Relaxed structures from a DFT study of Th at the coincidence interface of Ir(111) with N-terminated TiN(111)

They can include metastable forms and reference structures, such as a clean host or a free molecule. Learned potentials proposed many of the starting structures, and made any amorphous part.

A periodic cell (Ir92N52ThTi39), relaxed in r2SCAN with the first 42 atoms held:
184
Lattice="10.8748 0 0 -5.4374 9.4178 0 0.0246 1.0838 21.7513" pbc="T T T"
Ti 7.55 0.943 17.796
Ti -0.409 1.743 17.827
Ti 2.505 2.425 17.762
Ti 5.468 3.04 17.786
Ti 0.479 4.67 17.812
Ti 3.389 5.272 17.8
Ti 1.255 7.512 17.805
Ti 4.16 8.182 17.803
Ti -3.866 8.955 17.81
Ti -0.899 9.644 17.826
Ti 8.428 3.881 17.874
Ti 6.262 5.952 17.871
Ti -1.74 6.808 17.893
N 5.825 1.366 18.747
N 0.884 2.955 18.691
N 3.794 3.553 18.684
N -2.586 10.158 18.69
N 8.801 2.199 18.814
N 6.695 4.219 18.769
N -1.159 5.136 18.775
N 1.765 5.807 18.752
N 4.616 6.474 18.802
N -3.465 7.292 18.777
N -0.461 7.974 18.8
N 5.375 9.483 18.754
N 2.506 8.688 18.97
Ir 9.23 3.09 20.644
Ir 5.172 5.687 20.643
Ir -1.414 7.909 20.645
Ir 1.109 3.146 20.675
Ir 3.842 3.274 20.67
Ir 6.533 3.368 20.664
Ir -0.319 5.431 20.665
Ir 2.393 5.567 20.666
Ir 1.184 7.924 20.712
Ir 3.858 7.929 20.713
Ir 6.763 7.881 20.669
Ir 2.51 10.25 20.707
Ir 5.287 10.157 20.667
Ir -2.848 10.258 20.674
Ir -0.138 10.369 20.663
Ir 7.953 5.562 20.823
Ir -0.234 1.313 1.107
Ir 2.487 1.345 1.099
Ir 7.887 1.322 1.101
Ir 5.182 1.372 1.105
Ir -1.601 3.647 1.143
Ir 1.105 3.665 1.107
Ir 3.82 3.711 1.106
Ir 6.52 3.725 1.14
Ir -0.205 6.032 1.103
Ir 2.478 6.035 1.132
Ir -2.897 6.072 1.146
Ir 5.216 6.08 1.099
Ir -4.264 8.406 1.107
Ir -1.56 8.417 1.109
Ir 1.119 8.414 1.135
Ir 3.86 8.399 1.129
Ir 1.118 0.567 3.328
Ir 3.826 0.566 3.331
Ir 6.554 0.563 3.312
Ir 9.278 0.553 3.317
Ir -0.246 2.91 3.33
Ir 2.469 2.917 3.33
Ir 5.201 2.915 3.329
Ir 7.918 2.907 3.321
Ir -1.59 5.265 3.344
Ir 1.123 5.27 3.321
Ir 3.851 5.282 3.321
Ir 6.574 5.27 3.324
Ir -2.952 7.627 3.339
Ir 2.487 7.622 3.316
Ir 5.215 7.63 3.305
Ir -0.234 7.628 3.354
Ir 3.837 2.132 5.529
Ir 6.542 2.105 5.51
Ir 2.485 4.507 5.521
Ir 5.215 4.489 5.53
Ir 7.938 4.495 5.533
Ir 3.826 6.849 5.516
Ir 6.569 6.839 5.532
Ir 2.466 9.195 5.541
Ir 5.189 9.2 5.55
Ir 1.122 2.139 5.561
Ir 9.277 2.127 5.555
Ir -0.225 4.487 5.554
Ir -1.598 6.841 5.562
Ir 1.117 6.85 5.556
Ir -2.974 9.203 5.565
Ir -0.263 9.196 5.553
Ir 6.633 3.646 7.687
Ir 3.848 3.707 7.682
Ir 5.182 6.086 7.695
Ir 7.887 1.323 7.752
Ir -0.261 1.355 7.768
Ir 2.442 1.397 7.81
Ir 5.142 1.373 7.76
Ir -1.575 3.693 7.79
Ir 1.194 3.765 7.785
Ir -2.97 6.002 7.789
Ir -0.233 6.081 7.782
Ir 2.51 6.106 7.761
Ir -4.36 8.379 7.793
Ir -1.657 8.419 7.786
Ir 3.833 8.427 7.756
Ir 1.087 8.45 7.772
Ir 6.377 0.733 9.928
Ir 8.203 2.652 9.926
Ir -0.018 2.961 9.946
Ir 2.753 3.13 9.926
Ir -1.54 5.222 9.928
Ir 1.24 5.416 9.92
Ir -3.053 7.506 9.919
Ir 5.065 7.473 9.92
Ir -0.304 7.707 9.932
Ir 2.47 7.888 9.928
Ir -4.575 9.87 9.948
Ir 3.605 0.582 9.966
Th 5.496 4.46 10.102
N 3.795 3.608 11.724
N 4.701 6.453 11.721
N 5.451 9.443 11.728
N 5.922 1.417 11.774
N 8.767 2.152 11.783
N 0.797 2.863 11.796
N 1.673 5.739 11.845
N 2.573 8.657 11.766
N 2.988 0.665 11.866
N -1.288 5.071 11.898
N -3.299 7.233 11.882
N -0.376 7.914 11.901
N 6.681 4.366 12.011
Ti 4.245 1.896 12.661
Ti 2.111 4.031 12.68
Ti 2.969 6.963 12.69
Ti 5.87 7.735 12.719
Ti 1.278 1.158 12.766
Ti 7.133 2.646 12.764
Ti -0.858 3.345 12.776
Ti 7.939 5.555 12.816
Ti 0.019 6.214 12.791
Ti -2.028 8.414 12.81
Ti 0.911 9.137 12.76
Ti 3.796 9.892 12.786
Ti 5.019 4.871 13.042
N 7.546 0.941 14.082
N -0.415 1.684 14.076
N 2.517 2.409 14.069
N 5.438 3.105 14.111
N 8.381 3.848 14.149
N 0.418 4.575 14.111
N 3.335 5.309 14.094
N 1.281 7.478 14.099
N 4.207 8.189 14.061
N -3.762 8.923 14.103
N -0.821 9.638 14.104
N 6.284 6.046 14.15
N -1.658 6.745 14.159
Ti 5.861 1.414 15.263
Ti 8.773 2.139 15.307
Ti 0.809 2.899 15.264
Ti 3.766 3.596 15.282
Ti -1.247 5.076 15.34
Ti 1.747 5.789 15.269
Ti 4.613 6.559 15.321
Ti -3.377 7.235 15.32
Ti -0.384 7.942 15.329
Ti 2.53 8.675 15.287
Ti 5.417 9.437 15.285
Ti -2.503 10.124 15.272
Ti 6.717 4.31 15.362
N 1.248 1.205 16.447
N 4.182 1.9 16.45
N 7.124 2.622 16.503
N -0.829 3.378 16.488
N 2.102 4.102 16.452
N 5.028 4.812 16.486
N 7.953 5.547 16.542
N 0.017 6.287 16.499
N 2.93 7.007 16.51
N 5.838 7.735 16.508
N -2.088 8.447 16.484
N 0.854 9.157 16.501
N 3.761 9.889 16.507

A periodic cell (Ir92N52ThTi39), relaxed in r2SCAN with the first 42 atoms held:
184
Lattice="10.8748 0 0 -5.4374 9.4178 0 0.0246 1.0838 21.7513" pbc="T T T"
Ti 7.55 0.943 17.796
Ti -0.409 1.743 17.827
Ti 2.505 2.425 17.762
Ti 5.468 3.04 17.786
Ti 0.479 4.67 17.812
Ti 3.389 5.272 17.8
Ti 1.255 7.512 17.805
Ti 4.16 8.182 17.803
Ti -3.866 8.955 17.81
Ti -0.899 9.644 17.826
Ti 8.428 3.881 17.874
Ti 6.262 5.952 17.871
Ti -1.74 6.808 17.893
N 5.825 1.366 18.747
N 0.884 2.955 18.691
N 3.794 3.553 18.684
N -2.586 10.158 18.69
N 8.801 2.199 18.814
N 6.695 4.219 18.769
N -1.159 5.136 18.775
N 1.765 5.807 18.752
N 4.616 6.474 18.802
N -3.465 7.292 18.777
N -0.461 7.974 18.8
N 5.375 9.483 18.754
N 2.506 8.688 18.97
Ir 9.23 3.09 20.644
Ir 5.172 5.687 20.643
Ir -1.414 7.909 20.645
Ir 1.109 3.146 20.675
Ir 3.842 3.274 20.67
Ir 6.533 3.368 20.664
Ir -0.319 5.431 20.665
Ir 2.393 5.567 20.666
Ir 1.184 7.924 20.712
Ir 3.858 7.929 20.713
Ir 6.763 7.881 20.669
Ir 2.51 10.25 20.707
Ir 5.287 10.157 20.667
Ir -2.848 10.258 20.674
Ir -0.138 10.369 20.663
Ir 7.953 5.562 20.823
Ir -0.245 1.299 1.104
Ir 2.479 1.329 1.093
Ir 7.878 1.309 1.099
Ir 5.173 1.357 1.1
Ir -1.616 3.634 1.14
Ir 1.096 3.65 1.102
Ir 3.811 3.694 1.106
Ir 6.513 3.71 1.137
Ir -0.214 6.015 1.099
Ir 2.472 6.02 1.129
Ir -2.911 6.052 1.148
Ir 5.208 6.067 1.1
Ir -4.272 8.389 1.101
Ir -1.571 8.399 1.104
Ir 1.113 8.397 1.129
Ir 3.854 8.386 1.127
Ir 1.099 0.539 3.315
Ir 3.815 0.534 3.316
Ir 6.545 0.53 3.31
Ir 9.26 0.527 3.319
Ir -0.265 2.881 3.316
Ir 2.452 2.89 3.324
Ir 5.188 2.878 3.325
Ir 7.899 2.873 3.327
Ir -1.61 5.227 3.342
Ir 1.11 5.247 3.311
Ir 6.55 5.236 3.322
Ir 3.833 5.258 3.316
Ir -2.972 7.593 3.335
Ir -0.238 7.601 3.334
Ir 2.478 7.6 3.316
Ir 5.197 7.604 3.306
Ir 1.097 2.101 5.546
Ir 3.799 2.077 5.506
Ir -0.261 4.46 5.521
Ir 2.453 4.469 5.502
Ir 5.212 4.461 5.482
Ir -1.62 6.791 5.509
Ir 1.106 6.813 5.549
Ir 6.544 6.793 5.544
Ir -2.991 9.137 5.515
Ir -0.281 9.157 5.541
Ir 5.169 9.16 5.546
Ir 6.516 2.087 5.553
Ir 9.25 2.092 5.553
Ir 7.906 4.433 5.557
Ir 3.828 6.803 5.551
Ir 2.455 9.163 5.552
Ir 3.846 3.677 7.601
Ir 2.399 1.291 7.73
Ir 1.131 3.696 7.731
Ir -0.254 6.044 7.742
Ir -1.673 8.341 7.731
Ir -0.289 1.317 7.772
Ir 5.095 1.327 7.769
Ir 7.867 1.287 7.771
Ir -1.581 3.634 7.778
Ir 6.523 3.615 7.776
Ir 5.188 5.937 7.755
Ir -2.969 5.966 7.758
Ir 2.494 6.029 7.77
Ir -4.386 8.343 7.758
Ir 1.084 8.41 7.759
Ir 3.822 8.369 7.762
Ir 8.073 2.7 9.934
Ir -0.055 2.929 9.931
Ir 6.649 5.028 9.933
Ir -1.531 5.201 9.92
Ir 1.156 5.476 9.915
Ir 5.055 7.3 9.932
Ir -3.106 7.465 9.928
Ir -0.303 7.69 9.918
Ir 2.47 7.887 9.929
Ir -4.649 9.798 9.926
Ir -1.857 9.785 9.893
Ir 6.32 0.725 9.953
Th 2.937 3.111 10.134
N 8.782 2.193 11.749
N 3.063 0.859 11.808
N 5.888 1.459 11.795
N 0.913 2.971 11.781
N 6.693 4.433 11.835
N 1.695 5.712 11.842
N 4.657 6.589 11.779
N 2.57 8.701 11.752
N 5.478 9.504 11.761
N -1.266 5.101 11.899
N -3.287 7.31 11.902
N -0.363 7.955 11.893
N 3.827 3.672 12.045
Ti 1.327 1.238 12.716
Ti 7.147 2.719 12.727
Ti -0.798 3.375 12.745
Ti 2.939 7.021 12.7
Ti 5.052 4.945 12.767
Ti 7.963 5.617 12.811
Ti 0.038 6.26 12.776
Ti 5.883 7.823 12.752
Ti -2.015 8.53 12.753
Ti 0.91 9.202 12.762
Ti 3.79 9.944 12.778
Ti 4.322 1.959 12.913
Ti 2.107 4.146 13.007
N 7.561 0.976 14.076
N -0.402 1.725 14.069
N 2.525 2.413 14.136
N 5.511 3.156 14.142
N 8.389 3.879 14.113
N 0.413 4.615 14.14
N 3.381 5.364 14.128
N 6.3 6.071 14.131
N -1.66 6.792 14.141
N 1.292 7.498 14.103
N 4.209 8.24 14.069
N -3.745 8.968 14.097
N -0.799 9.66 14.119
Ti 5.915 1.408 15.307
Ti 8.771 2.18 15.294
Ti 0.819 2.903 15.294
Ti 3.815 3.64 15.324
Ti 6.71 4.336 15.319
Ti -1.224 5.086 15.321
Ti 1.722 5.846 15.326
Ti 4.616 6.567 15.289
Ti -3.344 7.268 15.325
Ti -0.391 7.978 15.314
Ti 2.55 8.701 15.286
Ti 5.419 9.466 15.281
Ti -2.511 10.166 15.282
N 1.247 1.218 16.462
N 4.201 1.922 16.462
N 7.141 2.648 16.503
N -0.833 3.398 16.494
N 2.119 4.125 16.465
N 5.047 4.839 16.491
N 7.955 5.574 16.528
N 0.022 6.302 16.504
N 2.944 7.029 16.514
N 5.849 7.753 16.49
N -2.086 8.452 16.489
N 0.862 9.172 16.511
N 3.77 9.909 16.503

A periodic cell (Ir92N52ThTi39), relaxed in r2SCAN with the first 42 atoms held:
184
Lattice="10.8748 0 0 -5.4374 9.4178 0 0.0246 1.0838 21.7513" pbc="T T T"
Ti 7.55 0.943 17.796
Ti -0.409 1.743 17.827
Ti 2.505 2.425 17.762
Ti 5.468 3.04 17.786
Ti 0.479 4.67 17.812
Ti 3.389 5.272 17.8
Ti 1.255 7.512 17.805
Ti 4.16 8.182 17.803
Ti -3.866 8.955 17.81
Ti -0.899 9.644 17.826
Ti 8.428 3.881 17.874
Ti 6.262 5.952 17.871
Ti -1.74 6.808 17.893
N 5.825 1.366 18.747
N 0.884 2.955 18.691
N 3.794 3.553 18.684
N -2.586 10.158 18.69
N 8.801 2.199 18.814
N 6.695 4.219 18.769
N -1.159 5.136 18.775
N 1.765 5.807 18.752
N 4.616 6.474 18.802
N -3.465 7.292 18.777
N -0.461 7.974 18.8
N 5.375 9.483 18.754
N 2.506 8.688 18.97
Ir 9.23 3.09 20.644
Ir 5.172 5.687 20.643
Ir -1.414 7.909 20.645
Ir 1.109 3.146 20.675
Ir 3.842 3.274 20.67
Ir 6.533 3.368 20.664
Ir -0.319 5.431 20.665
Ir 2.393 5.567 20.666
Ir 1.184 7.924 20.712
Ir 3.858 7.929 20.713
Ir 6.763 7.881 20.669
Ir 2.51 10.25 20.707
Ir 5.287 10.157 20.667
Ir -2.848 10.258 20.674
Ir -0.138 10.369 20.663
Ir 7.953 5.562 20.823
Ir -0.216 1.317 1.105
Ir 2.51 1.345 1.092
Ir 7.906 1.33 1.102
Ir 5.21 1.38 1.098
Ir -1.584 3.648 1.144
Ir 1.124 3.668 1.103
Ir 3.846 3.712 1.101
Ir 6.545 3.722 1.14
Ir -0.181 6.033 1.105
Ir 2.502 6.035 1.13
Ir -2.871 6.071 1.146
Ir 5.24 6.081 1.096
Ir -4.241 8.405 1.099
Ir -1.538 8.421 1.105
Ir 1.142 8.416 1.133
Ir 3.88 8.402 1.127
Ir 1.16 0.579 3.309
Ir 3.872 0.579 3.319
Ir 6.599 0.561 3.314
Ir 9.317 0.56 3.306
Ir -0.198 2.924 3.324
Ir 2.52 2.933 3.312
Ir 5.248 2.913 3.335
Ir 7.976 2.919 3.348
Ir 1.17 5.276 3.328
Ir 3.893 5.276 3.316
Ir 6.614 5.271 3.313
Ir -2.91 7.631 3.329
Ir -0.186 7.632 3.337
Ir 2.528 7.622 3.315
Ir 5.251 7.627 3.294
Ir -1.549 5.279 3.353
Ir 1.196 2.147 5.549
Ir 6.633 2.14 5.536
Ir 3.901 2.153 5.533
Ir -0.174 4.498 5.545
Ir 2.541 4.514 5.535
Ir 5.269 4.477 5.529
Ir 3.903 6.843 5.544
Ir 6.618 6.805 5.493
Ir -2.897 9.226 5.516
Ir -0.185 9.233 5.518
Ir 2.53 9.199 5.546
Ir 5.226 9.214 5.481
Ir 9.351 2.135 5.557
Ir 7.99 4.481 5.556
Ir -1.545 6.867 5.555
Ir 1.173 6.863 5.554
Ir -4.278 8.402 7.558
Ir -0.124 1.345 7.747
Ir 5.244 1.41 7.742
Ir 3.932 3.735 7.722
Ir 5.324 5.984 7.745
Ir -1.561 8.444 7.736
Ir 7.996 1.324 7.759
Ir 2.549 1.409 7.808
Ir -1.497 3.693 7.777
Ir 6.656 3.674 7.781
Ir 1.243 3.772 7.771
Ir -2.878 6.073 7.798
Ir -0.192 6.1 7.786
Ir 2.566 6.12 7.754
Ir 3.941 8.405 7.757
Ir 1.121 8.468 7.763
Ir 6.495 0.739 9.901
Ir 0.076 2.895 9.914
Ir 2.766 3.216 9.905
Ir 6.7 5.072 9.924
Ir -1.482 5.221 9.924
Ir 1.257 5.45 9.925
Ir -0.287 7.725 9.926
Ir 3.963 0.984 9.986
Ir 8.291 2.664 9.967
Ir 4.838 7.031 9.967
Ir 2.445 7.929 9.963
Ir 4.431 9.746 10.007
Th -3.57 8.475 10.171
N 5.824 1.365 11.733
N 3.67 3.581 11.694
N 2.891 0.591 11.77
N 0.728 2.798 11.806
N 6.614 4.385 11.787
N 4.554 6.495 11.847
N 2.477 8.613 11.844
N 5.409 9.39 11.761
N 8.702 2.185 11.858
N -1.346 5.072 11.906
N 1.589 5.735 11.859
N -0.527 7.926 11.884
N -3.394 7.258 12.041
Ti 4.134 1.856 12.679
Ti 7.002 2.655 12.684
Ti 2.003 4.009 12.681
Ti 4.888 4.776 12.675
Ti 1.207 1.158 12.845
Ti -0.913 3.357 12.786
Ti 7.848 5.552 12.793
Ti -0.066 6.239 12.793
Ti 2.856 6.938 12.777
Ti 0.812 9.121 12.758
Ti 3.734 9.882 12.773
Ti 5.764 7.695 12.901
Ti -2.082 8.397 13.024
N 5.393 3.106 14.045
N 7.486 0.936 14.081
N -0.473 1.675 14.097
N 2.47 2.393 14.059
N 8.312 3.852 14.126
N 0.377 4.567 14.116
N 3.314 5.276 14.079
N 1.215 7.459 14.117
N 4.132 8.191 14.124
N -0.865 9.651 14.113
N 6.225 6.005 14.151
N -1.703 6.727 14.182
N -3.826 8.927 14.153
Ti 3.733 3.594 15.225
Ti 5.813 1.389 15.258
Ti 8.715 2.148 15.296
Ti 0.773 2.897 15.277
Ti 6.651 4.321 15.295
Ti -1.298 5.082 15.33
Ti 1.675 5.776 15.289
Ti 4.576 6.51 15.327
Ti 2.494 8.666 15.297
Ti 5.38 9.427 15.313
Ti -2.556 10.131 15.307
Ti -3.4 7.245 15.368
Ti -0.41 7.94 15.353
N 4.164 1.913 16.447
N 2.082 4.096 16.443
N 1.215 1.214 16.466
N 7.089 2.624 16.48
N -0.866 3.372 16.485
N 4.999 4.8 16.47
N 7.918 5.529 16.538
N -0.001 6.276 16.508
N 2.908 6.992 16.508
N 5.806 7.714 16.517
N -2.118 8.439 16.511
N 0.828 9.164 16.51
N 3.725 9.89 16.512

A periodic cell (Ir93N52Ti39), relaxed in r2SCAN with the first 42 atoms held:
184
Lattice="10.8748 0 0 -5.4374 9.4178 0 0.0246 1.0838 21.7513" pbc="T T T"
Ti 7.55 0.943 17.796
Ti -0.409 1.743 17.827
Ti 2.505 2.425 17.762
Ti 5.468 3.04 17.786
Ti 0.479 4.67 17.812
Ti 3.389 5.272 17.8
Ti 1.255 7.512 17.805
Ti 4.16 8.182 17.803
Ti -3.866 8.955 17.81
Ti -0.899 9.644 17.826
Ti 8.428 3.881 17.874
Ti 6.262 5.952 17.871
Ti -1.74 6.808 17.893
N 5.825 1.366 18.747
N 0.884 2.955 18.691
N 3.794 3.553 18.684
N -2.586 10.158 18.69
N 8.801 2.199 18.814
N 6.695 4.219 18.769
N -1.159 5.136 18.775
N 1.765 5.807 18.752
N 4.616 6.474 18.802
N -3.465 7.292 18.777
N -0.461 7.974 18.8
N 5.375 9.483 18.754
N 2.506 8.688 18.97
Ir 9.23 3.09 20.644
Ir 5.172 5.687 20.643
Ir -1.414 7.909 20.645
Ir 1.109 3.146 20.675
Ir 3.842 3.274 20.67
Ir 6.533 3.368 20.664
Ir -0.319 5.431 20.665
Ir 2.393 5.567 20.666
Ir 1.184 7.924 20.712
Ir 3.858 7.929 20.713
Ir 6.763 7.881 20.669
Ir 2.51 10.25 20.707
Ir 5.287 10.157 20.667
Ir -2.848 10.258 20.674
Ir -0.138 10.369 20.663
Ir 7.953 5.562 20.823
Ir -0.218 1.31 1.113
Ir 2.504 1.34 1.1
Ir 7.903 1.321 1.11
Ir 5.2 1.372 1.111
Ir 1.121 3.663 1.11
Ir 3.842 3.708 1.111
Ir -0.187 6.027 1.112
Ir 2.498 6.031 1.139
Ir 5.234 6.076 1.108
Ir -4.248 8.401 1.109
Ir -1.546 8.415 1.117
Ir 1.137 8.408 1.14
Ir 3.879 8.394 1.135
Ir -1.591 3.645 1.151
Ir 6.541 3.722 1.152
Ir -2.882 6.065 1.155
Ir 6.59 0.548 3.323
Ir 9.309 0.547 3.323
Ir 1.15 0.564 3.335
Ir 3.86 0.565 3.345
Ir -0.213 2.907 3.334
Ir 2.511 2.921 3.319
Ir 1.16 5.265 3.338
Ir 3.887 5.269 3.331
Ir 6.602 5.268 3.349
Ir -2.923 7.618 3.349
Ir 2.523 7.616 3.329
Ir 5.244 7.622 3.318
Ir 5.237 2.902 3.354
Ir 7.953 2.895 3.356
Ir -1.564 5.257 3.36
Ir -0.196 7.623 3.353
Ir 2.535 4.501 5.549
Ir 1.182 2.133 5.554
Ir 3.873 2.136 5.553
Ir 6.596 2.114 5.566
Ir 9.33 2.116 5.568
Ir -0.182 4.481 5.559
Ir 5.25 4.467 5.559
Ir 7.973 4.468 5.573
Ir -1.553 6.835 5.552
Ir 1.167 6.845 5.562
Ir 3.898 6.835 5.566
Ir 6.604 6.824 5.564
Ir -2.925 9.194 5.563
Ir -0.213 9.196 5.561
Ir 2.524 9.182 5.566
Ir 5.25 9.187 5.556
Ir 7.957 1.312 7.773
Ir -0.147 1.356 7.76
Ir 2.501 1.382 7.792
Ir 5.19 1.368 7.772
Ir 6.621 3.641 7.795
Ir -1.521 3.667 7.775
Ir 3.918 3.711 7.763
Ir 1.243 3.752 7.784
Ir -2.895 6.019 7.773
Ir 5.269 5.97 7.786
Ir -0.176 6.07 7.777
Ir 2.567 6.103 7.775
Ir -4.286 8.393 7.785
Ir -1.61 8.417 7.786
Ir 1.135 8.443 7.775
Ir 3.932 8.406 7.782
Ir 6.357 0.74 9.938
Ir 0.04 2.935 9.925
Ir 2.758 3.103 9.933
Ir 6.729 5.055 9.931
Ir -1.473 5.197 9.94
Ir 1.273 5.43 9.928
Ir -3.017 7.52 9.926
Ir -0.255 7.705 9.935
Ir 3.627 0.56 9.96
Ir 8.23 2.652 9.974
Ir 5.107 7.282 9.97
Ir 2.508 7.932 9.956
Ir 4.441 9.832 10
N 3.699 3.609 11.665
N 5.35 9.466 11.748
N 2.867 0.678 11.801
N 5.872 1.401 11.766
N 0.73 2.839 11.803
N 6.634 4.405 11.799
N 4.594 6.548 11.75
N 2.479 8.643 11.825
N 8.706 2.214 11.86
N -1.323 5.085 11.922
N 1.615 5.748 11.854
N -3.353 7.266 11.871
N -0.407 7.924 11.903
Ti 4.17 1.904 12.586
Ti 7.03 2.699 12.71
Ti 2.028 4.026 12.673
Ti 4.916 4.839 12.653
Ti 2.9 6.972 12.738
Ti 5.807 7.773 12.746
Ti 1.2 1.159 12.785
Ti -0.912 3.374 12.807
Ti 7.873 5.59 12.815
Ti -0.029 6.235 12.807
Ti -2.08 8.439 12.763
Ti 0.848 9.152 12.806
Ti 3.716 9.912 12.785
N 2.478 2.415 14.045
N 5.4 3.124 14.045
N 7.495 0.952 14.101
N -0.462 1.691 14.1
N 8.322 3.868 14.129
N 0.39 4.581 14.119
N 3.338 5.299 14.057
N 6.239 6.038 14.107
N -1.707 6.763 14.147
N 1.239 7.471 14.122
N 4.156 8.203 14.092
N -3.807 8.934 14.094
N -0.869 9.656 14.083
Ti 3.754 3.609 15.212
Ti -2.534 10.14 15.249
Ti 5.825 1.406 15.268
Ti 8.719 2.152 15.301
Ti 0.783 2.906 15.277
Ti 6.668 4.338 15.3
Ti -1.29 5.083 15.341
Ti 1.697 5.797 15.283
Ti 4.606 6.532 15.288
Ti -3.39 7.271 15.311
Ti -0.426 7.944 15.33
Ti 2.497 8.669 15.304
Ti 5.376 9.44 15.297
N 1.226 1.213 16.448
N 4.164 1.916 16.433
N 2.093 4.101 16.437
N 7.088 2.634 16.484
N -0.856 3.385 16.487
N 5.007 4.816 16.459
N 7.923 5.547 16.525
N 0 6.286 16.5
N 2.921 6.999 16.502
N 5.819 7.729 16.494
N -2.115 8.45 16.486
N 0.826 9.168 16.502
N 3.739 9.894 16.511

A periodic cell (Ir92N52ThTi39), relaxed in r2SCAN with the first 42 atoms held:
184
Lattice="10.8748 0 0 -5.4374 9.4178 0 0.0246 1.0838 21.7513" pbc="T T T"
Ti 7.55 0.943 17.796
Ti -0.409 1.743 17.827
Ti 2.505 2.425 17.762
Ti 5.468 3.04 17.786
Ti 0.479 4.67 17.812
Ti 3.389 5.272 17.8
Ti 1.255 7.512 17.805
Ti 4.16 8.182 17.803
Ti -3.866 8.955 17.81
Ti -0.899 9.644 17.826
Ti 8.428 3.881 17.874
Ti 6.262 5.952 17.871
Ti -1.74 6.808 17.893
N 5.825 1.366 18.747
N 0.884 2.955 18.691
N 3.794 3.553 18.684
N -2.586 10.158 18.69
N 8.801 2.199 18.814
N 6.695 4.219 18.769
N -1.159 5.136 18.775
N 1.765 5.807 18.752
N 4.616 6.474 18.802
N -3.465 7.292 18.777
N -0.461 7.974 18.8
N 5.375 9.483 18.754
N 2.506 8.688 18.97
Ir 9.23 3.09 20.644
Ir 5.172 5.687 20.643
Ir -1.414 7.909 20.645
Ir 1.109 3.146 20.675
Ir 3.842 3.274 20.67
Ir 6.533 3.368 20.664
Ir -0.319 5.431 20.665
Ir 2.393 5.567 20.666
Ir 1.184 7.924 20.712
Ir 3.858 7.929 20.713
Ir 6.763 7.881 20.669
Ir 2.51 10.25 20.707
Ir 5.287 10.157 20.667
Ir -2.848 10.258 20.674
Ir -0.138 10.369 20.663
Ir 7.953 5.562 20.823
Ir -0.218 1.314 1.105
Ir 2.506 1.346 1.097
Ir 7.901 1.326 1.099
Ir 5.203 1.378 1.1
Ir -1.59 3.649 1.138
Ir 1.122 3.667 1.102
Ir 3.84 3.714 1.101
Ir 6.537 3.724 1.142
Ir -0.186 6.033 1.103
Ir 2.498 6.036 1.131
Ir -2.879 6.071 1.141
Ir 5.233 6.081 1.095
Ir -4.248 8.407 1.101
Ir -1.543 8.421 1.107
Ir 1.137 8.414 1.13
Ir 3.878 8.402 1.126
Ir 1.152 0.574 3.317
Ir 3.862 0.569 3.331
Ir 6.588 0.554 3.312
Ir 9.307 0.556 3.31
Ir -0.213 2.919 3.312
Ir 2.509 2.929 3.313
Ir 5.235 2.906 3.333
Ir 7.947 2.906 3.324
Ir -1.563 5.269 3.341
Ir 1.161 5.277 3.323
Ir 3.885 5.285 3.32
Ir 6.599 5.274 3.312
Ir -2.92 7.627 3.329
Ir -0.193 7.633 3.344
Ir 2.521 7.626 3.317
Ir 5.243 7.634 3.3
Ir 3.891 2.15 5.527
Ir 6.591 2.127 5.548
Ir 9.292 2.147 5.498
Ir 1.189 2.155 5.516
Ir -0.181 4.501 5.535
Ir 2.538 4.514 5.526
Ir 5.249 4.471 5.526
Ir 7.967 4.482 5.541
Ir -1.551 6.85 5.535
Ir 3.902 6.849 5.546
Ir 6.599 6.811 5.494
Ir -2.927 9.209 5.538
Ir 5.236 9.209 5.542
Ir 1.174 6.861 5.552
Ir -0.208 9.207 5.551
Ir 2.525 9.202 5.553
Ir -0.191 1.451 7.66
Ir -1.533 3.704 7.749
Ir 3.922 3.727 7.734
Ir 1.252 3.784 7.745
Ir -2.897 6.038 7.738
Ir 5.285 5.992 7.721
Ir -4.256 8.376 7.677
Ir 7.975 1.332 7.757
Ir 2.512 1.395 7.758
Ir 5.2 1.382 7.783
Ir 6.619 3.656 7.771
Ir -0.172 6.103 7.758
Ir 2.585 6.126 7.767
Ir -1.595 8.438 7.767
Ir 3.933 8.43 7.795
Ir 1.162 8.466 7.774
Ir 6.462 0.736 9.924
Ir 0.004 3.126 9.879
Ir 2.742 3.13 9.907
Ir 6.735 5.049 9.917
Ir -1.504 5.25 9.931
Ir 1.286 5.471 9.921
Ir -3.013 7.5 9.912
Ir -0.27 7.733 9.924
Ir 2.514 7.906 9.946
Ir 3.661 0.581 9.952
Ir 8.221 2.701 9.953
Ir 4.984 7.106 9.975
Th -4.807 9.819 10.122
N 5.873 1.379 11.741
N 3.681 3.578 11.659
N 2.782 0.668 11.807
N 8.73 2.115 11.808
N 0.725 2.735 11.786
N 6.622 4.389 11.789
N 4.586 6.509 11.817
N 2.54 8.655 11.805
N -1.325 5.068 11.908
N 1.616 5.735 11.856
N -3.385 7.263 11.885
N -0.419 7.909 11.898
N 5.356 9.382 12.123
Ti 4.158 1.861 12.583
Ti 7.044 2.676 12.681
Ti 2.012 4.001 12.663
Ti 4.897 4.776 12.673
Ti -0.906 3.338 12.781
Ti 7.877 5.559 12.802
Ti -0.035 6.219 12.812
Ti 2.881 6.958 12.757
Ti -2.092 8.421 12.768
Ti 0.849 9.135 12.77
Ti 5.804 7.679 12.855
Ti 3.685 9.894 12.889
Ti 1.227 1.185 13.045
N 5.403 3.105 14.029
N 7.48 0.939 14.104
N 2.496 2.415 14.078
N 8.318 3.848 14.108
N 0.385 4.559 14.107
N 3.327 5.278 14.065
N 6.245 6.01 14.137
N -1.707 6.746 14.142
N 1.238 7.462 14.112
N -0.871 9.645 14.072
N -0.475 1.7 14.155
N 4.13 8.161 14.163
N -3.778 8.898 14.174
Ti 3.734 3.579 15.209
Ti 5.835 1.402 15.256
Ti 8.726 2.156 15.308
Ti 0.768 2.918 15.311
Ti 6.664 4.326 15.299
Ti -1.293 5.074 15.332
Ti 1.688 5.778 15.284
Ti 4.59 6.502 15.319
Ti -3.374 7.257 15.332
Ti -0.416 7.932 15.318
Ti 2.483 8.646 15.325
Ti -2.506 10.116 15.298
Ti 5.364 9.416 15.366
N 4.173 1.91 16.445
N 2.094 4.101 16.449
N 1.227 1.207 16.471
N 7.082 2.626 16.486
N -0.864 3.389 16.499
N 5.012 4.804 16.468
N 7.926 5.531 16.529
N -0.002 6.279 16.498
N 2.91 6.984 16.511
N 5.817 7.709 16.513
N -2.104 8.436 16.499
N 0.82 9.16 16.505
N 3.729 9.89 16.529
